Relaxed point defects in SrLaInS4 (Pnma)

Each is one defect in a periodic cell, named by the atoms that it adds and removes. Nearby atoms may have rearranged, and its site needn't be the most stable one. Unless it was free, the lattice is the bulk crystal's, which may come from another functional.

S in place of one Sr atom (In12La12S49Sr11, charge -3, atomic moments summing to 0.7 μB), loosely relaxed in r2SCAN+rVV10:
84
Lattice="11.4673 0 0 0 12.1923 0 0 0 14.4928" pbc="T T T"
S 1.439 3.319 0.02
S 1.488 10.957 0.042
S 1.568 7.123 0.156
S 3.714 1.1 0.851
S 4.963 3.392 1.395
La 7.078 5.12 1.401
S 4.982 7.093 1.356
La 7.1 9.069 1.392
S 5.014 10.767 1.402
In 10.852 2.986 1.587
In 10.821 7.107 1.567
In 10.854 11.216 1.574
La 6.381 0.985 1.692
Sr 2.875 5.087 2.229
Sr 2.896 9.133 2.233
S 8.473 2.977 2.632
S 8.483 11.221 2.64
S 8.562 7.095 2.833
S 0.102 1.004 3.031
S 0.03 5.059 3.053
S 0.038 9.149 3.051
S 5.924 5.1 4.288
S 5.93 9.103 4.298
S 5.972 1.012 4.512
S 2.873 3.122 4.538
S 2.823 7.108 4.504
S 2.872 11.099 4.541
Sr 8.912 1.008 4.807
Sr 8.78 5.029 4.961
Sr 8.782 9.177 4.962
La 1.405 1.016 5.631
In 5.122 3.11 5.729
In 5.163 7.105 5.691
In 5.124 11.102 5.725
La 1.3 5.079 5.795
La 1.301 9.138 5.796
S 10.757 3.042 5.918
S 10.717 7.107 5.945
S 10.759 11.176 5.919
S 7.341 3.125 7.203
S 7.373 7.113 7.19
S 7.338 11.106 7.208
S 4.145 5.115 7.433
S 4.145 9.106 7.437
S 4.135 1.012 7.478
S 0.737 1.017 8.46
S 0.718 5.097 8.56
S 0.719 9.13 8.561
La 10.16 3.039 8.687
La 10.139 7.112 8.715
La 10.166 11.186 8.692
In 6.32 1.01 8.916
In 6.37 5.068 8.893
In 6.367 9.161 8.898
Sr 2.712 3.052 9.498
Sr 2.725 7.118 9.534
Sr 2.716 11.176 9.505
S 8.65 1.016 10.031
S 8.676 5.069 10.067
S 8.677 9.157 10.065
S 5.596 3.042 10.333
S 5.623 7.111 10.304
S 5.596 11.184 10.346
S 11.315 3.064 11.381
S 11.324 11.176 11.392
S 11.347 7.129 11.477
S 2.876 1.016 11.673
S 2.931 5.076 11.725
S 2.944 9.166 11.735
Sr 8.456 3.042 12.314
Sr 8.422 7.114 12.264
Sr 8.454 11.186 12.311
In 0.617 1.034 12.83
In 0.58 5.087 12.88
In 0.609 9.172 12.894
S 6.423 5.078 13.142
La 4.418 7.115 13.082
S 6.432 9.142 13.135
La 4.377 2.973 13.163
La 4.389 11.272 13.206
S 6.557 1.021 13.283
S 10.024 1.018 14.288
S 9.764 5.186 14.335
S 9.8 9.088 14.338

S in place of one La atom (In12La11S49Sr12, charge +1), loosely relaxed in r2SCAN+rVV10:
84
Lattice="11.4673 0 0 0 12.1923 0 0 0 14.4928" pbc="T T T"
S 10.021 1.036 0.105
S 1.574 7.12 0.103
S 1.609 3.027 0.198
S 1.593 11.132 0.168
S 5.037 3.024 1.327
S 4.975 7.117 1.329
S 4.971 11.186 1.308
In 10.768 3.282 1.416
La 7.05 1.002 1.477
La 7.008 5.081 1.472
La 6.987 9.15 1.469
In 10.798 10.987 1.497
In 10.84 7.121 1.584
Sr 2.971 9.119 2.204
Sr 3.054 1.063 2.251
Sr 3.05 5.024 2.315
S 8.583 3.053 2.763
S 8.527 7.113 2.769
S 8.564 11.161 2.797
S 0.125 5.091 2.994
S 0.128 0.873 3.135
S 0.126 9.117 3.061
S 5.828 0.946 4.216
S 5.839 5.067 4.211
S 5.693 9.242 4.226
S 2.801 2.935 4.502
S 2.786 7.061 4.502
S 2.591 11.394 4.589
S 0.903 0.44 5.002
Sr 8.723 5.078 5.044
Sr 8.72 9.088 4.96
Sr 8.662 1.092 5.075
In 5.063 3.014 5.648
In 5.099 7.096 5.641
La 1.261 4.883 5.793
La 1.35 9.056 5.811
S 10.862 11.331 5.795
S 10.654 3.04 5.902
S 10.766 7.121 5.92
In 5.371 11.217 5.863
S 7.677 11.04 7.044
S 7.274 3.105 7.116
S 7.301 7.152 7.088
S 4.388 0.928 7.433
S 4.132 5.114 7.385
S 4.196 9.227 7.358
S 0.786 1.006 8.495
S 0.758 9.159 8.544
S 0.753 5.085 8.581
La 10.262 3.022 8.655
La 10.194 7.105 8.686
In 6.355 5.097 8.797
La 10.303 11.25 8.759
In 6.424 9.112 8.856
In 6.362 1.137 8.972
Sr 2.736 3.013 9.426
Sr 2.799 11.222 9.394
Sr 2.76 7.106 9.468
S 8.663 1.038 10.01
S 8.664 5.074 9.964
S 8.718 9.151 10.011
S 5.61 3.128 10.343
S 5.638 7.112 10.278
S 5.702 11.158 10.277
S 11.328 7.137 11.447
S 11.312 3.046 11.533
S 11.298 11.194 11.552
S 2.932 1.018 11.727
S 2.918 5.064 11.705
S 2.922 9.165 11.686
Sr 8.4 3.095 12.184
Sr 8.413 7.11 12.188
Sr 8.398 11.151 12.188
In 0.62 5.119 12.833
In 0.644 1.03 12.926
In 0.636 9.135 12.886
La 4.412 7.115 13.034
La 4.452 11.175 13.005
La 4.434 3.053 13.055
S 6.514 1.018 13.197
S 6.443 5.101 13.196
S 6.454 9.132 13.193
S 9.845 5.14 14.322
S 9.847 9.111 14.374

S in place of one La atom (In12La11S49Sr12, charge -1), loosely relaxed in r2SCAN+rVV10:
84
Lattice="11.4673 0 0 0 12.1923 0 0 0 14.4928" pbc="T T T"
S 1.584 3.059 0.087
S 1.589 7.147 0.123
S 1.569 11.169 0.084
S 4.983 3.044 1.324
S 4.955 7.13 1.317
S 4.913 11.203 1.336
La 6.991 1.018 1.456
La 6.991 5.101 1.453
La 6.963 9.169 1.469
In 10.823 3.045 1.556
In 10.85 7.14 1.594
In 10.831 11.204 1.564
Sr 2.929 9.13 2.211
Sr 2.909 1.088 2.339
Sr 3.015 5.049 2.308
S 8.5 3.081 2.722
S 8.526 7.135 2.742
S 8.523 11.171 2.763
S 0.038 1.033 2.947
S 0.109 5.088 2.987
S 0.101 9.172 3.06
S 5.944 0.983 4.24
S 5.872 5.126 4.202
S 5.812 9.19 4.237
S 2.849 3.012 4.52
S 2.798 7.093 4.475
S 2.769 11.271 4.53
Sr 8.917 1.085 4.897
Sr 8.734 5.109 5.009
Sr 8.78 9.116 4.955
In 5.113 3.043 5.579
In 5.094 7.112 5.662
La 1.267 4.92 5.778
La 1.374 9.095 5.847
In 5.289 11.213 5.759
S 10.635 3.133 5.944
S 10.762 7.133 5.929
S 11.022 11.363 5.865
S 1.53 12.069 6.153
S 7.657 11.074 7.005
S 7.229 3.137 7.133
S 7.332 7.153 7.116
S 4.339 0.925 7.406
S 4.114 5.182 7.398
S 4.208 9.186 7.365
S 0.695 1.021 8.579
S 0.725 5.092 8.574
S 0.729 9.13 8.59
La 10.175 3.054 8.655
La 10.169 7.102 8.696
La 10.211 11.208 8.719
In 6.335 5.095 8.812
In 6.422 9.123 8.846
In 6.323 1.123 8.951
Sr 2.75 11.206 9.344
Sr 2.691 3.035 9.428
Sr 2.738 7.105 9.468
S 8.623 1.033 10.002
S 8.638 5.083 10.015
S 8.691 9.147 10.05
S 5.554 3.118 10.326
S 5.623 7.121 10.283
S 5.658 11.158 10.259
S 11.324 3.06 11.446
S 11.319 7.118 11.48
S 11.292 11.172 11.473
S 2.897 1.011 11.679
S 2.89 5.091 11.702
S 2.901 9.161 11.676
Sr 8.431 3.058 12.242
Sr 8.414 11.196 12.245
Sr 8.432 7.112 12.252
In 0.578 1.023 12.858
In 0.586 5.077 12.884
In 0.6 9.158 12.893
La 4.369 3.053 13.049
La 4.405 7.123 13.02
La 4.391 11.186 13.017
S 6.404 1.026 13.172
S 6.422 5.087 13.183
S 6.435 9.159 13.191
S 9.8 1.04 14.275
S 9.852 5.086 14.348
S 9.857 9.165 14.387

S in place of one La atom (In12La11S49Sr12, charge -3), loosely relaxed in r2SCAN+rVV10:
84
Lattice="11.4673 0 0 0 12.1923 0 0 0 14.4928" pbc="T T T"
S 1.592 3.057 0.046
S 1.614 7.087 0.067
S 1.602 11.153 0.056
S 4.99 3.038 1.319
S 4.974 7.109 1.285
S 4.988 11.201 1.309
La 7.022 1.004 1.446
La 7.004 9.137 1.434
In 10.859 3.02 1.522
La 7.004 5.077 1.452
In 10.89 7.103 1.549
In 10.86 11.167 1.536
Sr 3.045 5.069 2.335
Sr 3.065 9.172 2.339
Sr 3 1.028 2.487
S 8.542 3.055 2.701
S 8.563 7.089 2.687
S 8.531 11.126 2.679
S 0.079 1 2.913
S 0.176 9.132 2.927
S 0.14 5.052 2.957
S 5.87 5.131 4.204
S 5.771 9.134 4.156
S 6.022 1.044 4.251
S 2.872 3.059 4.529
S 2.738 7.124 4.524
S 2.847 11.193 4.517
Sr 9.055 0.958 4.838
Sr 8.752 5.046 4.988
Sr 8.55 8.966 5.01
In 5.132 3.055 5.635
In 5.09 11.243 5.633
In 5.047 7.139 5.654
La 1.26 4.952 5.788
La 1.23 9.305 5.799
S 10.406 10.823 5.803
S 10.74 7.075 5.88
S 10.679 3.078 5.959
S 7.327 3.262 7.129
S 7.293 7.129 7.109
S 7.211 11.115 7.118
S 1.117 0.289 7.191
S 4.13 5.165 7.401
S 4.123 9.108 7.404
S 4.334 1.129 7.464
La 10.345 11.272 8.547
La 10.094 3.147 8.637
S 0.731 5.1 8.576
La 10.176 7.155 8.642
S 0.736 9.087 8.604
In 6.365 5.097 8.821
In 6.371 9.188 8.802
In 6.363 1 8.878
S 0.751 1.242 9.004
Sr 2.775 11.232 9.347
Sr 2.89 3.146 9.365
Sr 2.758 7.134 9.422
S 8.657 1.022 9.933
S 8.702 9.213 9.943
S 8.67 5.148 10.036
S 5.652 7.142 10.274
S 5.618 11.163 10.332
S 5.693 3.096 10.354
S 11.3 3.036 11.435
S 11.331 11.156 11.447
S 11.331 7.101 11.454
S 2.943 1.048 11.69
S 2.927 5.088 11.667
S 2.924 9.157 11.663
Sr 8.422 3.057 12.21
Sr 8.45 7.162 12.206
Sr 8.427 11.198 12.16
In 0.615 0.997 12.85
In 0.615 5.06 12.859
In 0.623 9.132 12.864
La 4.412 3.062 13.039
La 4.414 7.128 12.998
La 4.385 11.195 13.03
S 6.435 1.026 13.168
S 6.457 5.113 13.184
S 6.446 9.161 13.167
S 9.816 0.999 14.239
S 9.865 5.052 14.319
S 9.863 9.118 14.318

S in place of one La atom (In12La11S49Sr12, charge +2, atomic moments summing to 0.6 μB), loosely relaxed in r2SCAN+rVV10:
84
Lattice="11.4673 0 0 0 12.1923 0 0 0 14.4928" pbc="T T T"
S 10.016 1.035 0.092
S 1.572 7.113 0.1
S 1.583 11.132 0.13
S 1.604 3.02 0.176
S 5.04 3.028 1.329
S 4.98 7.11 1.339
S 4.966 11.188 1.31
In 10.772 3.276 1.408
La 7.047 0.996 1.481
La 7.007 5.079 1.481
La 6.977 9.151 1.47
In 10.797 10.978 1.482
In 10.863 7.112 1.591
Sr 3.063 1.072 2.237
Sr 2.973 9.114 2.195
Sr 3.044 5.026 2.312
S 8.597 3.042 2.765
S 8.544 7.111 2.75
S 8.576 11.156 2.796
S 0.123 5.069 3.01
S 0.142 0.863 3.116
S 0.128 9.121 3.061
S 5.83 0.945 4.228
S 5.866 5.064 4.225
S 5.704 9.245 4.227
S 2.805 2.935 4.497
S 2.797 7.06 4.499
S 2.607 11.369 4.551
S 0.953 0.434 4.956
Sr 8.762 5.054 5.027
Sr 8.734 9.08 4.954
Sr 8.665 1.073 5.071
In 5.067 3.02 5.64
In 5.111 7.102 5.631
La 1.292 4.891 5.799
La 1.352 9.044 5.81
S 10.912 11.352 5.829
S 10.775 7.101 5.923
In 5.36 11.216 5.862
S 10.722 2.952 5.974
S 7.669 11.042 7.032
S 7.289 3.102 7.13
S 7.301 7.147 7.101
S 4.356 0.944 7.435
S 4.127 5.112 7.379
S 4.185 9.23 7.352
S 0.733 9.186 8.536
S 0.721 1.047 8.63
S 0.725 5.067 8.581
La 10.134 3.102 8.678
La 10.188 7.115 8.687
La 10.182 11.18 8.741
In 6.345 5.111 8.801
In 6.397 9.096 8.864
In 6.34 1.14 8.988
Sr 2.783 3.074 9.426
Sr 2.82 11.188 9.403
Sr 2.73 7.108 9.474
S 8.659 1.03 10.013
S 8.639 5.119 10
S 8.689 9.136 10.033
S 5.609 7.112 10.281
S 5.706 11.159 10.275
S 5.625 3.138 10.355
S 11.331 7.149 11.435
S 11.319 3.02 11.49
S 11.324 11.243 11.471
S 2.923 1.021 11.695
S 2.918 5.069 11.709
S 2.921 9.165 11.682
Sr 8.399 3.097 12.197
Sr 8.416 7.116 12.222
Sr 8.413 11.158 12.209
In 0.623 5.126 12.813
In 0.658 1.034 12.94
In 0.642 9.149 12.867
La 4.417 7.119 13.043
La 4.455 11.181 13.006
La 4.431 3.047 13.057
S 6.511 1.021 13.199
S 6.44 5.098 13.21
S 6.453 9.141 13.195
S 9.872 5.123 14.302
S 9.865 9.131 14.342

S in place of one La atom (In12La11S49Sr12, charge -2, atomic moments summing to 0.7 μB), loosely relaxed in r2SCAN+rVV10:
84
Lattice="11.4673 0 0 0 12.1923 0 0 0 14.4928" pbc="T T T"
S 1.576 3.063 0.024
S 1.601 7.139 0.097
S 1.585 11.169 0.058
S 4.974 3.052 1.313
S 4.974 7.131 1.302
S 4.972 11.208 1.311
La 7.004 1.031 1.454
In 10.849 3.05 1.533
La 6.997 5.098 1.45
La 6.994 9.163 1.464
In 10.896 7.161 1.589
In 10.858 11.216 1.56
Sr 3.043 5.091 2.337
Sr 3.013 9.171 2.303
Sr 2.985 1.055 2.471
S 8.53 3.092 2.709
S 8.566 7.122 2.71
S 8.532 11.176 2.719
S 0.072 1.046 2.936
S 0.135 5.094 2.963
S 0.13 9.198 3.013
S 5.878 5.133 4.205
S 5.869 9.14 4.212
S 5.992 1.039 4.255
S 2.851 3.078 4.525
S 2.765 7.159 4.531
S 2.891 11.188 4.48
Sr 8.979 1.063 4.87
Sr 8.749 5.116 5.002
Sr 8.731 9.123 4.99
In 5.107 3.063 5.617
In 5.138 11.212 5.636
In 5.078 7.128 5.651
La 1.268 4.991 5.78
La 1.299 9.339 5.846
S 10.677 3.135 5.935
S 10.767 7.153 5.922
S 10.592 11.133 5.959
S 1.556 0.217 6.717
S 7.296 3.171 7.125
S 7.315 7.129 7.12
S 7.309 11.077 7.147
S 4.315 1.036 7.44
S 4.123 5.135 7.401
S 4.127 9.111 7.397
S 0.739 0.987 8.525
La 10.099 3.096 8.601
S 0.714 5.074 8.569
S 0.7 9.127 8.619
La 10.17 7.104 8.676
La 10.116 11.119 8.699
In 6.343 5.08 8.82
In 6.351 9.144 8.821
In 6.36 1.01 8.903
Sr 2.779 11.171 9.342
Sr 2.769 3.056 9.386
Sr 2.735 7.11 9.436
S 8.665 1.021 9.992
S 8.651 5.093 10.023
S 8.649 9.111 10.045
S 5.621 3.073 10.319
S 5.616 7.113 10.277
S 5.63 11.149 10.325
S 11.337 2.994 11.353
S 11.299 11.165 11.45
S 11.329 7.095 11.465
S 2.908 1.013 11.648
S 2.91 5.073 11.667
S 2.911 9.149 11.67
Sr 8.445 3.047 12.231
Sr 8.421 11.178 12.249
Sr 8.449 7.106 12.259
In 0.598 5.028 12.834
In 0.599 1.003 12.854
In 0.615 9.143 12.88
La 4.392 3.041 13.029
La 4.402 7.114 13.01
La 4.385 11.187 13.026
S 6.421 1.022 13.168
S 6.433 5.085 13.176
S 6.432 9.142 13.189
S 9.805 1.023 14.248
S 9.867 5.036 14.301
S 9.865 9.146 14.353

S in place of one In atom (In11La12S49Sr12, charge +1), relaxed in r2SCAN+rVV10:
84
Lattice="11.4673 0 0 0 12.1923 0 0 0 14.4928" pbc="T T T"
S 1.683 3.259 0.161
S 1.649 7.109 0.213
S 1.681 10.96 0.16
S 5.015 3.045 1.348
S 5.005 7.11 1.308
S 5.017 11.177 1.347
La 7.059 1.016 1.423
In 10.839 3.006 1.493
La 7.011 5.07 1.472
La 7.012 9.15 1.473
In 10.84 11.213 1.494
In 10.87 7.108 1.708
Sr 3.036 1.014 2.247
Sr 3.031 5.08 2.29
Sr 3.031 9.142 2.29
S 8.554 3.065 2.764
S 8.542 7.11 2.759
S 8.553 11.158 2.762
S 0.152 1.013 2.946
S 0.111 5.045 3.032
S 0.111 9.171 3.031
S 5.868 1.019 4.228
S 5.867 5.095 4.243
S 5.866 9.13 4.244
S 2.826 3.052 4.496
S 2.815 7.111 4.519
S 2.825 11.172 4.497
Sr 8.743 1.013 4.942
Sr 8.752 5.085 4.991
Sr 8.751 9.138 4.991
In 5.14 3.052 5.646
In 5.141 11.178 5.642
La 1.275 1.017 5.719
In 5.127 7.112 5.689
La 1.273 5.083 5.785
La 1.274 9.139 5.783
S 10.721 3.038 5.883
S 10.725 11.183 5.884
S 10.725 7.112 5.978
S 7.328 3.071 7.157
S 7.34 7.117 7.185
S 7.327 11.158 7.156
S 4.164 1.011 7.373
S 4.147 5.085 7.389
S 4.146 9.132 7.388
S 0.724 1.013 8.485
La 10.121 3.021 8.616
S 0.689 5.042 8.588
S 0.688 9.182 8.586
La 10.119 11.202 8.616
La 10.166 7.112 8.761
In 6.333 1.013 8.865
In 6.369 5.065 8.869
In 6.368 9.155 8.867
Sr 2.783 3.076 9.335
Sr 2.786 11.143 9.332
Sr 2.73 7.112 9.455
S 8.635 1.015 10.016
S 8.702 5.028 10.091
S 8.701 9.194 10.089
S 5.575 3.032 10.316
S 5.635 7.11 10.292
S 5.578 11.188 10.316
S 11.417 2.74 11.43
S 11.418 11.48 11.431
S 11.378 7.109 11.543
S 2.717 1.013 11.639
S 2.873 5.069 11.677
S 2.871 9.153 11.674
S 0.668 1.012 12.322
Sr 8.42 2.992 12.297
Sr 8.469 7.113 12.294
Sr 8.423 11.23 12.295
La 4.447 7.114 13.018
S 6.318 1.012 13.139
La 4.367 3.083 13.099
In 0.743 5.186 13.117
In 0.743 9.031 13.117
La 4.366 11.134 13.098
S 6.438 5.062 13.184
S 6.441 9.163 13.187
S 9.905 5.044 14.313
S 9.905 9.179 14.312
S 9.687 1.013 14.395

Sr in place of one S atom (In12La12S47Sr13, charge +2), loosely relaxed in r2SCAN+rVV10:
84
Lattice="11.4673 0 0 0 12.1923 0 0 0 14.4928" pbc="T T T"
S 1.561 3.114 0.1
S 1.533 7.192 0.147
S 1.573 11.2 0.095
La 7.298 1.125 1.055
S 4.997 7.206 1.342
S 5.024 11.397 1.324
S 5.088 2.913 1.369
La 7.034 5.15 1.476
La 6.993 9.23 1.495
In 10.844 3.138 1.61
In 10.81 11.196 1.574
In 10.876 7.153 1.651
Sr 2.684 1.108 1.955
Sr 3.054 5.077 2.244
Sr 2.942 9.199 2.203
S 8.498 3.057 2.749
S 8.562 7.227 2.732
S 8.307 11.392 2.885
S 11.453 1.014 3.016
S 0.146 5.117 3.038
S 0.059 9.237 3.055
Sr 5.564 0.127 4.024
S 5.987 5.299 4.133
S 2.858 2.959 4.333
S 2.831 7.163 4.403
S 5.817 9.293 4.4
S 2.933 11.175 4.48
Sr 8.92 5.139 4.9
Sr 8.953 1.216 5.031
Sr 8.772 9.208 5.021
In 5.503 3.095 5.439
In 5.099 7.046 5.679
La 1.408 1.031 5.794
La 1.475 5.057 5.767
La 1.268 9.14 5.793
S 10.929 3.096 5.895
S 10.791 7.119 5.91
S 10.76 11.231 5.919
In 4.891 10.629 6.475
S 7.256 11.565 6.881
S 7.787 3.499 7.117
S 4.28 4.929 7.234
S 7.309 7.39 7.191
S 4.019 0.627 7.431
S 3.92 8.717 7.536
S 0.773 5.119 8.531
S 0.708 1.032 8.567
S 0.655 9.148 8.567
La 10.195 3.115 8.662
La 10.138 7.099 8.658
La 10.165 11.208 8.674
In 6.429 4.953 8.777
In 6.299 0.842 8.908
In 6.378 8.802 9.148
Sr 2.681 3.06 9.51
Sr 2.566 11.148 9.599
Sr 2.562 7.094 9.672
S 8.629 1.023 9.962
S 8.662 5.146 10.096
S 8.694 9.145 10.075
S 5.582 2.946 10.16
S 5.546 10.959 10.189
S 5.525 6.855 10.361
S 11.348 3.077 11.446
S 11.365 11.181 11.442
S 11.321 7.145 11.493
S 2.951 1.02 11.724
S 2.892 5.053 11.805
S 2.909 9.129 11.797
Sr 8.46 3.079 12.153
Sr 8.496 11.168 12.212
Sr 8.461 7.109 12.309
In 0.62 1.043 12.802
S 6.451 0.992 12.936
In 0.557 5.106 12.9
In 0.58 9.163 12.935
La 4.457 3.043 13.042
La 4.436 11.16 13.021
La 4.427 7.098 13.089
S 6.444 5.043 13.215
S 6.454 9.158 13.214
S 9.886 1.059 14.28
S 9.853 5.108 14.404
S 9.811 9.332 14.42

Sr in place of one S atom (In12La12S47Sr13, charge +4), loosely relaxed in r2SCAN+rVV10:
84
Lattice="11.4673 0 0 0 12.1923 0 0 0 14.4928" pbc="T T T"
S 1.554 3.137 0.091
S 1.555 11.086 0.091
S 1.53 7.111 0.17
La 7.353 1.016 1.01
S 5.069 2.823 1.401
S 5.012 7.111 1.402
S 5.071 11.399 1.404
La 7.017 5.064 1.5
La 7.019 9.158 1.499
In 10.798 3.104 1.597
In 10.802 11.12 1.599
Sr 2.594 1.016 1.747
In 10.853 7.111 1.66
Sr 2.989 5.053 2.209
Sr 2.993 9.172 2.211
S 8.398 2.933 2.828
S 8.546 7.113 2.781
S 8.399 11.292 2.825
S 0.036 1.016 3.024
S 0.099 5.047 3.079
S 0.104 9.175 3.078
Sr 5.268 1.019 3.912
S 5.895 5.087 4.282
S 5.892 9.137 4.279
S 3.047 2.983 4.438
S 2.846 7.112 4.442
S 3.05 11.25 4.44
Sr 9.04 1.019 4.975
Sr 8.824 5.06 4.987
Sr 8.823 9.168 4.987
In 5.127 7.112 5.637
La 1.402 1.022 5.774
La 1.343 5.096 5.796
La 1.344 9.13 5.795
S 10.865 3.053 5.917
S 10.774 7.114 5.926
S 10.868 11.176 5.917
In 5.06 3.505 6.082
In 5.067 10.721 6.08
S 7.386 2.943 6.925
S 7.385 11.331 6.895
S 4.349 1.028 7.028
S 7.227 7.124 7.234
S 4.046 5.22 7.512
S 4.043 9.015 7.511
S 0.826 1.016 8.527
S 0.72 5.099 8.555
S 0.721 9.127 8.555
In 6.444 1.019 8.738
La 10.217 3.05 8.673
La 10.178 7.114 8.685
La 10.218 11.175 8.672
In 6.345 5.197 9.011
In 6.331 9.01 9.031
Sr 2.636 3.094 9.606
Sr 2.635 11.131 9.608
Sr 2.602 7.112 9.664
S 8.693 1.016 9.958
S 8.669 5.078 10.002
S 8.663 9.149 9.998
S 5.577 3.046 10.14
S 5.578 11.176 10.135
S 5.549 7.1 10.452
S 11.361 3.085 11.418
S 11.363 11.138 11.419
S 11.304 7.111 11.502
S 2.941 1.014 11.764
S 2.91 5.081 11.813
S 2.913 9.142 11.813
Sr 8.478 3.081 12.168
Sr 8.481 11.143 12.168
Sr 8.415 7.112 12.266
In 0.585 1.015 12.732
S 6.473 1.015 12.909
In 0.573 5.101 12.936
In 0.574 9.119 12.935
La 4.472 3.052 13.038
La 4.473 11.17 13.043
La 4.399 7.111 13.149
S 6.445 5.05 13.234
S 6.447 9.172 13.232
S 9.939 1.02 14.282
S 9.824 5.018 14.428
S 9.827 9.214 14.426

Sr in place of one S atom (In12La12S47Sr13, charge -2), loosely relaxed in r2SCAN+rVV10:
84
Lattice="11.4673 0 0 0 12.1923 0 0 0 14.4928" pbc="T T T"
S 1.627 3.073 0.146
S 1.657 7.108 0.109
S 1.625 11.14 0.165
S 5.007 3.058 1.198
S 5.01 11.156 1.198
S 5 7.108 1.278
La 7.058 1.012 1.419
La 6.986 5.062 1.516
La 6.988 9.149 1.518
In 10.823 3.155 1.585
In 10.856 7.108 1.587
In 10.834 11.05 1.607
Sr 3.158 1.01 2.242
Sr 3.053 5.08 2.244
Sr 3.06 9.137 2.253
S 0.156 1.01 2.725
S 8.546 7.104 2.726
S 8.574 3.029 2.769
S 8.575 11.188 2.768
S 0.149 5.123 3.019
S 0.157 9.086 3.032
S 5.881 1.014 3.987
S 5.843 5.048 4.207
S 5.838 9.171 4.212
S 2.711 3.072 4.318
S 2.717 11.143 4.334
S 2.795 7.108 4.408
Sr 8.786 5.116 4.935
Sr 8.793 9.095 4.928
Sr 8.562 1.016 5.088
La 1.146 1.014 5.363
In 5.155 7.108 5.54
In 5.032 2.883 5.825
La 1.37 5.061 5.785
La 1.374 9.156 5.802
In 5.039 11.346 5.827
S 10.732 3.023 5.874
S 10.801 7.109 5.94
S 10.727 11.2 5.877
S 7.644 3.517 7.094
S 7.384 7.108 7.133
S 7.627 10.672 7.078
S 4.05 5.391 7.39
S 4.033 8.85 7.376
S 2.097 1.035 7.922
In 6.21 1.027 8.369
La 9.916 10.936 8.549
La 9.952 3.295 8.559
S 0.738 5.024 8.578
S 0.727 9.241 8.597
La 10.211 7.121 8.696
In 6.397 5.181 8.762
In 6.396 9.036 8.769
Sr 3.197 3.344 9.203
Sr 3.214 10.911 9.188
Sr 2.673 7.125 9.493
S 9.004 1.021 9.863
Sr 0.524 0.994 10.148
S 8.684 5.209 10.11
S 8.684 9.02 10.119
S 5.811 3.153 10.3
S 5.597 7.113 10.271
S 5.814 11.061 10.307
S 11.405 7.114 11.462
S 11.268 3.147 11.606
S 11.257 11.075 11.65
S 2.842 1.015 11.733
S 2.944 5.079 11.691
S 2.942 9.161 11.689
Sr 8.405 3.045 12.164
Sr 8.398 11.185 12.169
Sr 8.552 7.113 12.361
La 4.498 3.07 12.927
In 0.682 5.14 12.93
In 0.687 9.073 12.942
La 4.5 11.161 12.929
La 4.496 7.117 12.995
S 6.462 1.02 13.087
S 6.519 5.113 13.21
S 6.525 9.116 13.216
In 0.647 1.006 13.339
S 9.75 1.042 14.288
S 9.922 5.112 14.378
S 9.922 9.114 14.39

Sr in place of one S atom (In12La12S47Sr13, charge +3, atomic moments summing to 0.6 μB), loosely relaxed in r2SCAN+rVV10:
84
Lattice="11.4673 0 0 0 12.1923 0 0 0 14.4928" pbc="T T T"
S 1.566 3.116 0.106
S 1.589 11.166 0.101
S 1.543 7.164 0.162
La 7.33 1.101 1.014
S 5.053 11.391 1.318
S 5.112 2.877 1.403
S 5.008 7.17 1.361
La 7.041 5.126 1.477
La 7.004 9.195 1.499
In 10.835 3.119 1.609
In 10.829 11.173 1.562
In 10.87 7.135 1.662
Sr 2.701 1.085 1.899
Sr 3.036 5.075 2.222
Sr 2.969 9.193 2.212
S 8.47 3.022 2.786
S 8.559 7.18 2.772
S 8.337 11.365 2.845
S 0.035 1.005 3.023
S 0.137 5.085 3.057
S 0.073 9.224 3.062
Sr 5.591 0.265 4.003
S 5.943 5.25 4.181
S 5.821 9.298 4.339
S 2.921 2.951 4.366
S 2.831 7.143 4.417
S 2.98 11.195 4.514
Sr 9.059 1.121 4.95
Sr 8.834 5.102 4.976
Sr 8.757 9.201 5.021
In 5.115 7.137 5.636
In 5.216 3.306 5.658
La 1.407 1.029 5.819
La 1.409 5.078 5.784
La 1.274 9.121 5.79
S 10.88 3.092 5.918
S 10.766 7.108 5.918
S 10.791 11.2 5.946
In 4.849 10.713 6.41
S 7.21 11.598 6.726
S 7.486 3.206 7.135
S 7.28 7.296 7.187
S 4.181 5.023 7.323
S 4.061 0.804 7.377
S 3.961 8.795 7.537
S 0.743 5.101 8.543
S 0.723 1.033 8.572
S 0.699 9.141 8.565
La 10.182 3.081 8.669
La 10.171 7.112 8.68
La 10.209 11.189 8.708
In 6.377 1.007 8.767
In 6.39 5.001 8.841
In 6.345 8.852 9.121
Sr 2.668 3.063 9.544
Sr 2.62 11.162 9.589
Sr 2.588 7.078 9.659
S 8.655 1.007 9.95
S 8.662 5.121 10.034
S 8.681 9.142 10.035
S 5.593 11.057 10.102
S 5.575 2.991 10.206
S 5.542 6.91 10.387
S 11.35 3.074 11.436
S 11.38 11.166 11.445
S 11.325 7.135 11.5
S 2.956 1.02 11.737
S 2.901 5.055 11.814
S 2.926 9.129 11.783
Sr 8.462 3.079 12.145
Sr 8.504 11.148 12.193
Sr 8.453 7.101 12.291
In 0.627 1.037 12.788
S 6.475 0.994 12.911
In 0.568 5.1 12.912
In 0.603 9.147 12.943
La 4.474 11.159 12.987
La 4.468 3.04 13.053
La 4.421 7.098 13.109
S 6.454 5.043 13.223
S 6.463 9.153 13.209
S 9.926 1.053 14.287
S 9.852 5.083 14.415
S 9.83 9.289 14.422
